Relaxed structures from a DFT study of interstitial H near the interface of Si4O5N2 on Si(001)

They can include metastable forms and reference structures, such as a clean host or a free molecule. Learned potentials proposed many of the starting structures, and made any amorphous part.

A periodic cell (H7N22O54Si154, charge -1), relaxed in r2SCAN:
237
Lattice="11.5491 0 0 0 11.5491 0 -0.5436 -0.5228 28.8671" pbc="T T T"
O 10.914 7.293 0.159
O 3.303 11.323 0.317
O 0.396 11.35 0.293
Si 10.301 11.418 0.497
Si 2.196 3.559 0.649
Si 9.3 3.841 0.562
O 5.147 6.025 0.585
Si 4.571 7.536 0.647
Si 4.946 11.253 0.621
Si 5.195 3.283 0.821
Si 9.47 7.447 1.002
Si 2.272 7.588 1.01
Si 1.846 11.351 1.115
Si 9.561 1.788 1.807
O 5.557 8.073 1.828
Si 5.471 5.236 2.032
Si 1.793 5.525 2.017
Si 9.552 9.579 1.959
Si 5.485 1.457 2.129
Si 1.838 1.827 2.226
Si 9.379 5.513 2.222
Si 5.534 9.663 2.282
Si 1.818 9.423 2.374
Si 7.582 1.718 3.259
Si 11.354 1.857 3.407
Si 7.389 5.603 3.411
Si 11.404 5.557 3.423
Si 7.615 9.651 3.388
Si 3.649 5.559 3.502
Si 11.339 9.454 3.511
Si 3.696 1.722 3.627
Si 3.689 9.565 3.735
Si 7.493 3.648 4.729
Si 7.496 7.607 4.702
Si 7.582 -0.067 4.817
Si 11.355 7.497 4.809
Si 11.363 11.447 4.781
Si 3.697 3.684 4.911
Si 11.379 3.701 4.854
Si 3.697 7.512 4.872
Si 3.64 11.446 5.049
Si 9.407 7.531 6.133
Si 9.477 -0.107 6.191
Si 1.744 3.681 6.234
Si 5.642 3.67 6.213
Si 9.413 3.699 6.153
Si 1.734 7.532 6.186
Si 5.638 7.554 6.184
Si 5.656 11.426 6.222
Si 1.666 11.434 6.253
Si 9.417 5.625 7.531
Si 1.707 9.474 7.536
Si 9.444 9.478 7.51
Si 1.722 1.781 7.613
Si 5.624 1.767 7.595
Si 9.455 1.796 7.564
Si 1.743 5.625 7.578
Si 5.646 5.623 7.552
Si 5.615 9.48 7.553
Si 3.677 1.755 8.924
Si 7.54 1.765 8.938
Si 3.695 5.627 8.919
Si 7.536 5.627 8.942
Si 11.348 5.622 8.921
Si 3.646 9.497 8.873
Si 7.537 9.492 8.911
Si 11.356 9.485 8.907
Si 11.36 1.783 8.957
Si -0.175 -0.155 10.313
Si 3.658 -0.166 10.288
Si 7.524 -0.151 10.316
Si -0.169 3.693 10.302
Si 3.682 3.675 10.273
Si 7.519 3.685 10.275
Si -0.181 7.577 10.265
Si 3.657 7.593 10.252
Si 7.531 7.578 10.275
Si 9.436 3.647 11.615
Si 5.601 3.673 11.636
Si 1.736 7.543 11.645
Si 9.459 7.608 11.63
Si 5.584 7.656 11.603
Si 1.759 -0.155 11.691
Si 5.57 -0.135 11.658
Si 9.454 -0.149 11.683
Si 1.771 3.635 11.659
Si 9.48 5.616 12.845
Si 5.529 5.689 12.844
Si 5.517 1.762 13.046
Si 1.764 5.576 12.969
Si 1.791 9.456 13.042
Si 1.796 1.744 13.109
Si 9.439 1.768 13.058
Si 5.615 9.537 13.078
Si 9.445 9.499 13.079
Si 7.51 5.776 14.039
Si -0.212 5.444 14.254
Si 3.7 5.649 14.326
Si -0.183 1.711 14.435
Si 7.464 1.733 14.371
Si -0.148 9.422 14.396
Si 3.702 9.424 14.453
Si 7.541 9.635 14.512
Si 3.692 1.651 14.553
Si 7.32 3.864 15.292
Si -0.122 7.37 15.537
Si 7.516 7.554 15.584
Si 3.618 3.752 15.721
Si -0.216 -0.234 15.811
Si -0.261 3.615 15.835
Si 3.725 7.486 15.845
Si 7.595 0.005 16.058
Si 3.636 11.078 16.125
Si 9.067 3.869 16.746
Si 5.602 4.449 16.8
Si 9.477 7.098 16.769
Si 5.762 6.804 16.938
Si 1.702 6.877 16.924
Si 1.668 0.277 17.044
H 1.602 1.769 16.983
Si 1.724 4.37 17.05
H 3.409 9.799 17.083
Si 5.596 -0.067 17.381
N 9.285 5.441 17.409
Si 9.651 -0.032 17.475
O 8.305 2.78 17.793
O 1.406 7.816 18.25
N 5.647 1.377 18.436
O 6.045 3.981 18.356
N 9.75 7.65 18.415
O 5.554 10.152 18.405
O 10.231 1.119 18.536
O 6.279 6.988 18.498
O 9.432 10.25 18.474
Si 6.898 2.621 18.614
O 1.982 3.73 18.556
Si 9.693 6.02 18.942
Si 1.838 -0.038 19.349
Si 9.36 8.947 19.428
O 11.125 5.462 19.461
N 3.561 -0.103 19.611
O 3.442 8.66 19.639
Si 4.451 9.942 19.607
Si 1.83 8.378 19.696
Si 4.534 1.33 19.788
Si 7.12 7.063 19.881
Si 10.863 1.33 20.034
N 1.038 1.508 19.973
Si 1.915 3.053 20.031
N 7.782 8.662 20.045
N 1.188 9.993 20.047
O 7.405 2.328 20.12
N 8.476 5.927 20.122
N 3.477 2.534 20.575
O 1.35 7.116 20.701
O 7.55 -0.301 20.83
Si 0.442 5.717 20.815
O 10.36 9.034 20.761
O 10.607 0.001 20.913
O 10.133 2.506 20.894
H 6.13 6.815 20.93
O 5.386 9.706 20.923
O 1.321 4.312 20.98
Si 7 9.747 21.1
Si 7.04 1.19 21.238
Si -0.102 10.195 21.166
N 5.36 1.167 21.348
Si 9.007 5.649 21.723
N 10.74 5.873 22.029
H 2.892 0.528 22.09
Si 3.871 1.618 22.069
O 8.618 4.163 22.231
Si 9.242 2.676 22.259
O 7.986 1.659 22.466
O 8.098 6.69 22.571
O 7.342 9.28 22.634
O 0.537 10.367 22.666
Si 7.238 7.82 23.325
O 5.648 7.433 23.37
O 3.939 2.053 23.646
O 10.17 2.453 23.558
H 1.282 4.766 23.712
Si 10.953 6.163 23.713
O 10.79 7.749 24.068
Si 1.005 10.89 24.15
H 7.075 4.386 24.332
N 0.856 5.466 24.305
O 3.228 8.093 24.334
O 2.512 -0.068 24.371
O 9.652 5.534 24.473
O 0.052 0.556 24.62
Si 4.709 7.518 24.684
Si 3.579 1.043 24.909
Si 10.486 1.674 24.931
N 7.835 7.748 24.932
N 0.876 9.486 25.122
N 7.11 4.951 25.17
Si 8.384 6.086 25.321
Si 10.902 8.758 25.338
O 4.913 0.275 25.417
O 4.601 6.032 25.37
O 9.788 9.921 25.431
Si 2.195 8.505 25.538
O 9.208 0.929 25.598
N 5.377 8.625 25.821
O 11.006 2.787 25.972
Si 1.347 5.552 25.958
Si 7.058 8.834 26.038
N 7.271 10.557 26.024
O 3.03 1.952 26.133
Si 5.732 5.148 26.164
O 1.811 7.08 26.215
Si 8.899 11.023 26.238
O 2.476 4.473 26.388
Si 5.929 -0.077 26.649
O 10.878 7.917 26.716
O 2.956 9.385 26.65
N 5.095 3.676 26.789
N 8.867 6.156 26.948
Si 3.401 3.29 27.009
N 0.003 5.259 27.003
Si 4.45 9.107 27.17
O 6.488 1.302 27.297
Si -0.395 3.618 27.341
O 6.291 6.037 27.415
Si 10.457 6.513 27.422
O 7.449 8.386 27.558
O 9.225 11.018 27.831
Si 6.078 2.757 27.924
N 5.097 10.543 27.877
Si 7.623 6.798 27.95
O 0.724 2.835 28.194
O 4.37 7.891 28.214
O 9.889 3.594 28.313
O 7.432 3.45 28.471
H 1.21 7.31 28.522
N 3.19 2.989 28.724

A periodic cell (H7N22O54Si154, charge -1), relaxed in r2SCAN:
237
Lattice="11.5491 0 0 0 11.5491 0 -0.5436 -0.5228 28.8671" pbc="T T T"
O 10.908 7.292 0.16
O 3.299 11.324 0.318
O 0.392 11.352 0.295
Si 10.297 11.418 0.501
Si 9.296 3.841 0.567
O 5.143 6.023 0.588
Si 4.567 7.534 0.65
Si 4.941 11.251 0.625
Si 2.193 3.559 0.657
Si 5.192 3.283 0.828
Si 9.465 7.448 1.004
Si 2.268 7.588 1.013
Si 1.842 11.351 1.118
Si 9.557 1.788 1.811
O 5.552 8.072 1.831
Si 5.467 5.237 2.036
Si 1.788 5.526 2.022
Si 9.548 9.579 1.961
Si 5.48 1.455 2.134
Si 1.833 1.826 2.232
Si 9.375 5.514 2.226
Si 5.529 9.662 2.286
Si 1.813 9.423 2.376
Si 7.578 1.718 3.262
Si 11.349 1.856 3.412
Si 7.385 5.604 3.414
Si 11.399 5.557 3.428
Si 7.61 9.651 3.39
Si 3.644 5.559 3.505
Si 11.335 9.454 3.513
Si 3.691 1.722 3.632
Si 3.683 9.564 3.738
Si 7.489 3.648 4.73
Si 7.492 7.608 4.705
Si 7.577 -0.068 4.819
Si 11.349 7.497 4.813
Si 11.357 11.445 4.785
Si 3.692 3.685 4.916
Si 11.373 3.7 4.859
Si 3.692 7.511 4.875
Si 3.636 11.444 5.053
Si 9.4 7.532 6.137
Si 9.471 -0.109 6.194
Si 1.739 3.681 6.239
Si 5.638 3.671 6.214
Si 9.406 3.699 6.157
Si 1.729 7.532 6.189
Si 5.634 7.555 6.186
Si 5.652 11.424 6.224
Si 1.662 11.432 6.257
Si 9.407 5.625 7.536
Si 1.703 9.471 7.54
Si 9.434 9.476 7.515
Si 1.718 1.779 7.617
Si 5.621 1.768 7.593
Si 9.444 1.794 7.566
Si 1.738 5.627 7.582
Si 5.644 5.624 7.552
Si 5.611 9.48 7.556
Si 3.677 1.75 8.924
Si 7.531 1.754 8.944
Si 3.694 5.635 8.918
Si 11.34 5.63 8.922
Si 3.643 9.494 8.878
Si 7.529 9.488 8.92
Si 11.348 9.482 8.906
Si 11.352 1.781 8.956
Si 7.527 5.636 8.951
Si -0.189 -0.157 10.308
Si 3.667 -0.167 10.289
Si 7.503 -0.159 10.33
Si -0.178 3.697 10.295
Si 3.683 3.677 10.261
Si 7.52 3.683 10.268
Si -0.194 7.58 10.272
Si 3.665 7.593 10.262
Si 7.504 7.582 10.294
Si 9.432 3.646 11.616
Si 1.77 3.663 11.64
Si 5.602 3.687 11.625
Si 1.735 7.558 11.636
Si 9.442 7.614 11.634
Si 5.569 7.706 11.646
Si 1.755 -0.168 11.667
Si 5.557 -0.204 11.693
Si 9.441 -0.164 11.681
Si 9.476 5.616 12.843
Si 5.537 5.705 12.833
Si 5.567 1.751 12.999
Si 9.44 1.756 13.048
Si 1.757 5.595 12.966
Si 1.747 9.464 13.036
Si 1.746 1.753 13.056
Si 9.407 9.497 13.093
Si 5.441 9.526 13.21
Si 7.51 5.768 14.045
Si -0.217 5.446 14.252
Si 3.708 5.673 14.309
Si -0.191 1.708 14.435
Si 7.479 1.713 14.377
Si 3.688 1.834 14.425
Si -0.178 9.423 14.39
Si 7.484 9.622 14.487
Si 3.346 9.458 14.805
Si 7.332 3.844 15.286
Si -0.097 7.371 15.53
Si 7.54 7.553 15.583
Si 3.609 3.813 15.744
H 2.034 9.428 15.726
Si -0.171 -0.234 15.805
Si -0.261 3.609 15.828
Si 3.738 -0.019 15.851
Si 3.769 7.418 15.911
Si 7.621 -0.033 16.05
Si 9.073 3.855 16.749
Si 5.632 4.426 16.804
Si 9.505 7.082 16.761
Si 1.706 6.847 16.938
Si 5.812 6.766 16.943
Si 1.74 0.246 17.028
H 1.63 1.737 17.118
Si 1.696 4.364 17.071
Si 5.587 -0.026 17.313
N 9.293 5.426 17.411
Si 9.689 -0.038 17.466
O 8.316 2.764 17.8
O 5.362 10.123 18.214
O 1.371 7.798 18.251
O 6.047 3.946 18.361
N 9.774 7.633 18.411
O 10.246 1.114 18.54
N 5.669 1.341 18.46
O 6.29 6.965 18.511
O 9.483 10.239 18.464
Si 6.914 2.599 18.624
O 1.981 3.711 18.566
Si 9.704 6.007 18.941
Si 1.843 -0.049 19.352
Si 9.391 8.936 19.413
O 11.132 5.443 19.468
N 3.558 -0.102 19.632
O 3.415 8.668 19.567
Si 4.427 9.942 19.55
Si 1.807 8.367 19.687
Si 4.545 1.318 19.804
Si 7.142 7.061 19.882
Si 10.869 1.32 20.04
N 1.045 1.488 19.977
Si 1.922 3.037 20.04
N 7.804 8.665 20.014
N 1.184 9.987 20.048
O 7.413 2.325 20.134
N 8.489 5.923 20.125
N 3.486 2.525 20.585
O 1.356 7.106 20.705
O 7.561 -0.302 20.819
Si 0.447 5.703 20.822
O 10.371 9.021 20.764
O 5.412 9.702 20.814
O 10.604 -0.008 20.921
O 10.144 2.499 20.9
H 6.154 6.839 20.939
O 1.326 4.297 20.989
Si 7.017 9.741 21.066
Si 7.048 1.183 21.248
Si -0.101 10.19 21.174
N 5.369 1.156 21.365
Si 9.013 5.642 21.728
N 10.745 5.866 22.035
H 2.899 0.522 22.103
Si 3.877 1.612 22.081
O 8.621 4.155 22.232
Si 9.251 2.671 22.264
O 7.999 1.647 22.474
O 8.099 6.685 22.57
O 7.316 9.266 22.604
O 0.542 10.364 22.67
Si 7.228 7.814 23.316
O 5.639 7.426 23.37
O 10.177 2.455 23.564
O 3.942 2.053 23.656
H 1.272 4.753 23.724
Si 10.954 6.162 23.718
O 10.79 7.748 24.07
Si 1.006 10.889 24.157
H 7.072 4.389 24.33
N 0.857 5.465 24.311
O 3.223 8.09 24.337
O 2.512 -0.068 24.377
O 9.648 5.534 24.471
O 0.052 0.553 24.624
Si 4.705 7.514 24.688
Si 3.577 1.043 24.919
Si 10.487 1.672 24.938
N 7.83 7.751 24.923
N 0.874 9.485 25.126
N 7.106 4.953 25.168
Si 8.38 6.089 25.319
Si 10.901 8.757 25.341
O 4.912 0.274 25.423
O 4.597 6.029 25.374
O 9.785 9.919 25.432
Si 2.192 8.503 25.544
O 9.207 0.927 25.599
N 5.373 8.623 25.821
O 11.005 2.784 25.979
Si 1.345 5.551 25.965
Si 7.055 8.835 26.035
N 7.268 10.557 26.023
O 3.026 1.951 26.141
Si 5.73 5.145 26.167
O 1.809 7.078 26.22
Si 8.897 11.022 26.241
O 2.474 4.472 26.394
Si 5.928 -0.078 26.656
O 10.877 7.916 26.718
O 2.954 9.383 26.654
N 5.093 3.674 26.794
N 8.863 6.159 26.945
Si 3.399 3.289 27.017
N 0 5.258 27.007
Si 4.449 9.104 27.173
O 6.487 1.301 27.304
Si -0.397 3.617 27.348
O 6.289 6.036 27.416
Si 10.453 6.513 27.424
O 7.447 8.385 27.553
O 9.222 11.016 27.833
Si 6.075 2.756 27.931
N 5.096 10.54 27.881
Si 7.621 6.799 27.951
O 0.722 2.835 28.2
O 4.369 7.886 28.215
O 9.885 3.595 28.318
O 7.429 3.45 28.474
H 1.205 7.308 28.524
N 3.187 2.989 28.731

A periodic cell (H7N22O54Si154, net moment 1 μB), relaxed in r2SCAN:
237
Lattice="11.5491 0 0 0 11.5491 0 -0.5436 -0.5228 28.8671" pbc="T T T"
O 10.913 7.289 0.164
O 0.396 11.344 0.299
O 3.304 11.316 0.324
Si 10.301 11.414 0.499
Si 9.299 3.839 0.564
O 5.149 6.019 0.589
Si 4.947 11.248 0.624
Si 2.196 3.554 0.653
Si 4.572 7.531 0.65
Si 5.194 3.279 0.823
Si 9.469 7.443 1.004
Si 2.272 7.582 1.011
Si 1.846 11.345 1.119
Si 9.56 1.784 1.808
O 5.554 8.066 1.836
Si 5.47 5.231 2.034
Si 1.792 5.52 2.02
Si 9.551 9.575 1.96
Si 5.484 1.452 2.132
Si 1.837 1.821 2.229
Si 9.378 5.51 2.226
Si 5.534 9.657 2.285
Si 1.816 9.415 2.376
Si 7.582 1.713 3.26
Si 11.352 1.852 3.408
Si 7.389 5.597 3.414
Si 11.402 5.552 3.425
Si 7.615 9.644 3.389
Si 3.648 5.554 3.503
Si 11.337 9.447 3.512
Si 3.695 1.717 3.628
Si 3.687 9.558 3.737
Si 7.494 3.641 4.73
Si 7.496 7.601 4.704
Si 7.581 -0.073 4.816
Si 11.352 7.49 4.812
Si 11.361 11.44 4.781
Si 3.696 3.679 4.912
Si 11.377 3.696 4.856
Si 3.695 7.505 4.872
Si 3.639 11.44 5.049
Si 9.404 7.522 6.138
Si 1.743 3.675 6.234
Si 5.641 3.664 6.212
Si 9.412 3.692 6.157
Si 1.733 7.525 6.186
Si 5.637 7.547 6.184
Si 5.655 11.419 6.219
Si 9.475 11.434 6.191
Si 1.665 11.428 6.252
Si 9.414 5.615 7.539
Si 1.705 9.467 7.534
Si 5.614 9.474 7.55
Si 9.441 9.47 7.509
Si 1.721 1.774 7.61
Si 5.623 1.76 7.591
Si 9.453 1.787 7.566
Si 1.742 5.619 7.577
Si 5.645 5.617 7.551
Si 3.676 1.746 8.919
Si 7.536 1.754 8.938
Si 3.695 5.621 8.916
Si 7.529 5.617 8.95
Si 11.35 5.618 8.924
Si 3.645 9.488 8.869
Si 7.535 9.482 8.908
Si 11.354 9.476 8.903
Si 11.36 1.773 8.955
Si 3.658 7.586 10.25
Si -0.18 -0.166 10.308
Si 3.656 -0.174 10.281
Si 7.525 -0.163 10.314
Si -0.177 3.684 10.298
Si 3.68 3.665 10.266
Si 7.513 3.669 10.281
Si -0.181 7.574 10.267
Si 7.532 7.572 10.275
Si 1.769 3.643 11.645
Si 9.431 3.642 11.617
Si 5.588 3.664 11.641
Si 1.742 7.541 11.645
Si 5.583 7.643 11.601
Si 9.46 7.603 11.629
Si 1.758 -0.175 11.681
Si 5.566 -0.163 11.653
Si 9.453 -0.158 11.682
Si 9.477 5.611 12.843
Si 5.535 5.68 12.847
Si 5.545 1.732 13.043
Si 1.754 5.574 12.967
Si 1.741 1.737 13.078
Si 9.432 1.76 13.053
Si 1.791 9.45 13.054
Si 5.627 9.518 13.085
Si 9.447 9.493 13.077
Si 7.513 5.771 14.044
Si -0.218 5.441 14.252
Si 3.696 5.644 14.309
Si -0.202 1.712 14.443
Si 7.475 1.726 14.389
Si -0.148 9.415 14.398
Si 3.655 1.775 14.478
Si 3.713 9.423 14.464
Si 7.552 9.626 14.516
Si 7.327 3.86 15.296
Si -0.126 7.365 15.534
Si 7.526 7.548 15.588
Si -0.203 -0.238 15.806
Si -0.264 3.619 15.839
Si 3.613 3.787 15.767
Si 3.734 7.465 15.845
Si 3.678 -0.282 15.983
Si 7.619 -0.009 16.063
Si 9.07 3.867 16.755
Si 5.624 4.449 16.813
Si 9.483 7.093 16.778
Si 5.776 6.804 16.948
Si 1.693 6.888 16.925
H 3.272 10.046 16.94
Si 1.667 0.31 17.048
H 1.574 1.803 16.997
Si 1.704 4.382 17.073
Si 5.608 -0.047 17.364
N 9.288 5.437 17.415
Si 9.673 -0.033 17.487
O 8.312 2.771 17.794
O 1.392 7.851 18.23
O 5.476 10.135 18.32
N 5.656 1.37 18.439
O 6.055 3.975 18.363
N 9.761 7.646 18.418
O 10.25 1.122 18.538
O 6.282 6.988 18.505
O 9.451 10.246 18.474
Si 6.91 2.616 18.623
O 1.983 3.733 18.565
Si 9.698 6.017 18.951
Si 1.845 -0.023 19.364
Si 9.373 8.944 19.432
O 11.134 5.46 19.461
N 3.566 -0.093 19.605
O 3.43 8.678 19.588
Si 4.446 9.951 19.592
Si 1.819 8.391 19.687
Si 4.542 1.337 19.798
Si 7.129 7.064 19.891
Si 10.867 1.336 20.046
N 1.044 1.513 19.975
Si 1.923 3.061 20.045
N 7.79 8.666 20.037
N 1.187 10.01 20.041
O 7.412 2.324 20.125
N 8.481 5.927 20.126
N 3.485 2.538 20.58
O 1.352 7.125 20.683
O 7.556 -0.3 20.824
Si 0.444 5.723 20.821
O 10.372 9.035 20.762
O 10.606 0.005 20.918
O 10.137 2.513 20.898
H 6.132 6.823 20.935
O 5.398 9.71 20.881
O 1.328 4.319 20.985
Si 7.01 9.747 21.097
Si 7.048 1.188 21.248
Si -0.099 10.202 21.176
N 5.367 1.167 21.351
Si 9.01 5.652 21.733
N 10.744 5.879 22.031
H 2.899 0.53 22.088
Si 3.879 1.62 22.081
O 8.619 4.164 22.232
Si 9.249 2.681 22.269
O 7.995 1.658 22.471
O 8.096 6.7 22.563
O 7.333 9.28 22.629
O 0.549 10.37 22.665
Si 7.233 7.821 23.33
O 5.645 7.434 23.371
O 10.179 2.457 23.562
O 3.947 2.052 23.653
H 1.25 4.729 23.734
Si 10.956 6.166 23.721
O 10.795 7.75 24.073
Si 1.01 10.891 24.158
H 7.074 4.382 24.336
N 0.858 5.465 24.308
O 3.228 8.095 24.337
O 2.517 -0.066 24.369
O 9.646 5.536 24.463
O 0.054 0.556 24.618
Si 4.708 7.516 24.689
Si 3.582 1.041 24.918
Si 10.489 1.674 24.938
N 7.836 7.748 24.932
N 0.878 9.488 25.125
N 7.109 4.951 25.171
Si 8.383 6.085 25.323
Si 10.904 8.759 25.345
O 4.915 0.273 25.423
O 4.6 6.03 25.372
O 9.789 9.921 25.432
Si 2.196 8.505 25.542
O 9.209 0.929 25.598
N 5.377 8.622 25.825
O 11.008 2.787 25.976
Si 1.348 5.551 25.963
Si 7.059 8.833 26.043
N 7.272 10.555 26.027
O 3.028 1.951 26.137
Si 5.731 5.146 26.166
O 1.809 7.079 26.215
Si 8.9 11.023 26.241
O 2.476 4.471 26.392
Si 5.932 -0.079 26.656
O 10.879 7.917 26.722
O 2.957 9.383 26.655
N 5.095 3.673 26.793
N 8.868 6.154 26.949
Si 3.401 3.288 27.014
N 0.004 5.258 27.008
Si 4.451 9.104 27.174
O 6.491 1.3 27.302
Si -0.395 3.617 27.347
O 6.291 6.036 27.417
Si 10.458 6.512 27.426
O 7.452 8.383 27.561
O 9.227 11.018 27.834
Si 6.078 2.754 27.926
N 5.098 10.54 27.883
Si 7.623 6.795 27.951
O 0.722 2.831 28.2
O 4.371 7.889 28.221
O 9.888 3.593 28.317
O 7.43 3.45 28.477
H 1.209 7.304 28.524
N 3.189 2.986 28.729

A periodic cell (H7N22O54Si154, net moment 1 μB), relaxed in r2SCAN:
237
Lattice="11.5491 0 0 0 11.5491 0 -0.5436 -0.5228 28.8671" pbc="T T T"
O 10.913 7.301 0.169
O 3.302 11.334 0.314
O 0.395 11.36 0.293
Si 10.3 11.424 0.496
Si 2.198 3.561 0.648
Si 9.298 3.848 0.569
O 5.138 6.03 0.582
Si 4.566 7.543 0.646
Si 4.944 11.258 0.619
Si 5.2 3.286 0.825
Si 9.467 7.456 1.006
Si 2.267 7.601 1.005
Si 1.845 11.361 1.113
Si 9.558 1.795 1.806
O 5.548 8.078 1.833
Si 5.466 5.245 2.027
Si 1.789 5.536 2.006
Si 9.549 9.59 1.957
Si 5.484 1.461 2.132
Si 1.835 1.835 2.227
Si 9.373 5.523 2.225
Si 5.529 9.67 2.279
Si 1.815 9.434 2.371
Si 7.58 1.731 3.256
Si 11.35 1.87 3.403
Si 7.38 5.621 3.404
Si 11.403 5.572 3.413
Si 7.611 9.666 3.382
Si 3.642 5.571 3.493
Si 11.336 9.469 3.507
Si 3.693 1.734 3.625
Si 3.684 9.578 3.732
Si 7.485 3.667 4.717
Si 7.49 7.623 4.693
Si 7.577 -0.053 4.811
Si 11.358 -0.087 4.776
Si 11.375 3.72 4.843
Si 11.351 7.509 4.8
Si 3.691 3.7 4.904
Si 3.691 7.523 4.863
Si 3.635 -0.09 5.046
Si 9.406 3.73 6.133
Si 9.401 7.548 6.12
Si 1.66 -0.099 6.248
Si 5.652 -0.108 6.215
Si 9.471 -0.087 6.184
Si 1.739 3.698 6.225
Si 5.636 3.688 6.203
Si 1.729 7.546 6.176
Si 5.633 7.569 6.173
Si 9.444 1.833 7.537
Si 5.64 5.641 7.542
Si 9.41 5.648 7.525
Si 1.701 9.486 7.525
Si 5.61 9.494 7.541
Si 9.438 9.493 7.493
Si 1.714 1.8 7.604
Si 5.617 1.787 7.582
Si 1.736 5.642 7.568
Si 3.671 1.774 8.912
Si 7.539 1.797 8.916
Si 11.341 1.819 8.929
Si 3.69 5.647 8.906
Si 7.527 5.65 8.937
Si 11.342 5.651 8.913
Si 3.641 9.512 8.859
Si 7.535 9.506 8.892
Si 11.346 9.503 8.889
Si 3.653 7.611 10.242
Si 3.651 -0.15 10.268
Si 7.535 -0.124 10.273
Si 11.343 -0.122 10.264
Si -0.186 3.722 10.287
Si 3.676 3.696 10.259
Si 7.512 3.707 10.271
Si -0.188 7.604 10.261
Si 7.525 7.6 10.269
Si 1.723 -0.12 11.629
Si 5.585 -0.111 11.611
Si 1.76 3.689 11.633
Si 5.589 3.716 11.631
Si 9.426 3.656 11.614
Si 1.737 7.575 11.638
Si 9.452 7.61 11.626
Si 5.575 7.675 11.598
Si 9.446 -0.152 11.662
Si 9.467 5.62 12.851
Si 5.524 5.725 12.864
Si 1.731 1.776 13.044
Si 5.555 1.779 13.007
Si 9.433 1.757 13.036
Si 1.741 5.616 12.973
Si 1.736 9.522 12.996
Si 5.659 9.581 13.037
Si 9.439 9.496 13.071
Si 7.502 5.77 14.06
Si 3.691 9.845 14.23
Si -0.227 5.43 14.259
Si 3.676 5.7 14.329
Si -0.2 1.696 14.423
Si 7.477 1.713 14.368
Si 3.658 1.882 14.422
Si -0.16 9.413 14.401
Si 7.545 9.619 14.519
Si 7.321 3.835 15.285
Si -0.135 7.352 15.541
H 3.662 8.668 15.507
Si 7.502 7.54 15.611
Si -0.194 -0.245 15.805
Si 3.724 0.01 15.806
Si -0.291 3.581 15.831
Si 3.576 3.839 15.758
Si 7.617 -0.024 16.054
Si 3.702 7.213 16.146
Si 9.052 3.84 16.756
Si 5.624 4.39 16.807
Si 9.471 7.067 16.79
Si 1.728 0.167 17.033
Si 5.819 6.714 17.016
Si 1.584 6.787 17.03
H 1.669 1.663 17.071
Si 1.642 4.324 17.094
Si 5.575 -0.059 17.302
N 9.283 5.407 17.428
Si 9.677 -0.06 17.482
O 8.302 2.733 17.789
O 5.329 10.08 18.175
O 1.29 7.809 18.289
N 5.657 1.299 18.448
O 6.026 3.9 18.358
N 9.767 7.609 18.429
O 10.243 1.095 18.539
O 9.471 10.211 18.466
Si 6.903 2.558 18.62
O 1.964 3.654 18.565
O 6.312 6.902 18.563
Si 9.707 5.982 18.964
Si 1.839 -0.082 19.376
Si 9.388 8.915 19.433
O 11.142 5.426 19.477
O 3.395 8.637 19.547
Si 4.415 9.906 19.534
N 3.555 -0.134 19.62
Si 1.789 8.348 19.723
Si 4.54 1.284 19.807
Si 7.159 7.026 19.935
Si 10.859 1.298 20.046
N 1.039 1.451 19.976
N 7.804 8.637 20.029
O 7.408 2.289 20.124
Si 1.918 3 20.051
N 1.183 9.97 20.085
N 8.503 5.892 20.152
N 3.483 2.491 20.582
O 1.367 7.072 20.726
O 7.555 -0.33 20.812
Si 0.45 5.673 20.842
O 10.372 9.003 20.776
O 5.408 9.671 20.788
O 10.582 -0.029 20.919
O 10.141 2.485 20.896
O 1.327 4.262 20.991
H 6.165 6.811 20.985
Si 7.008 9.717 21.072
Si 7.05 1.155 21.25
Si -0.114 10.18 21.201
N 5.369 1.127 21.36
Si 9.024 5.618 21.759
H 2.906 0.494 22.104
Si 3.881 1.588 22.087
N 10.755 5.841 22.052
O 8.621 4.131 22.25
Si 9.255 2.649 22.271
O 8.004 1.622 22.469
O 8.109 6.678 22.577
O 7.302 9.252 22.609
O 0.524 10.378 22.69
Si 7.228 7.8 23.328
O 5.641 7.407 23.376
O 10.193 2.429 23.558
O 3.945 2.042 23.651
Si 10.965 6.153 23.736
H 1.255 4.715 23.759
O 10.801 7.741 24.074
Si 1.008 10.891 24.179
H 7.079 4.373 24.347
N 0.869 5.461 24.323
O 3.226 8.087 24.339
O 2.519 -0.073 24.379
O 9.652 5.528 24.477
O 0.067 0.558 24.659
Si 4.706 7.507 24.694
Si 3.583 1.038 24.923
N 7.837 7.745 24.929
Si 10.491 1.671 24.95
N 0.878 9.481 25.133
N 7.11 4.952 25.175
Si 8.386 6.083 25.33
Si 10.904 8.754 25.345
O 4.92 0.275 25.422
O 4.597 6.026 25.383
O 9.79 9.918 25.427
Si 2.199 8.503 25.548
O 9.207 0.926 25.598
N 5.378 8.622 25.82
O 10.989 2.801 25.979
Si 1.355 5.553 25.978
Si 7.059 8.833 26.037
N 7.273 10.555 26.02
O 3.03 1.951 26.138
Si 5.733 5.145 26.173
O 1.816 7.081 26.227
Si 8.9 11.019 26.238
O 2.481 4.472 26.402
Si 5.937 -0.077 26.655
O 10.878 7.917 26.723
O 2.961 9.39 26.651
N 5.099 3.67 26.794
Si 3.405 3.287 27.017
N 0.008 5.263 27.019
N 8.869 6.156 26.955
Si 4.455 9.109 27.17
O 6.498 1.3 27.302
Si -0.394 3.623 27.353
O 6.293 6.037 27.421
Si 10.459 6.515 27.433
O 7.452 8.386 27.556
O 9.225 11.015 27.83
Si 6.084 2.755 27.928
N 5.102 10.545 27.879
Si 7.624 6.8 27.955
O 0.73 2.83 28.19
O 4.375 7.894 28.215
O 9.899 3.605 28.335
O 7.438 3.453 28.468
H 1.203 7.331 28.52
N 3.194 2.987 28.731
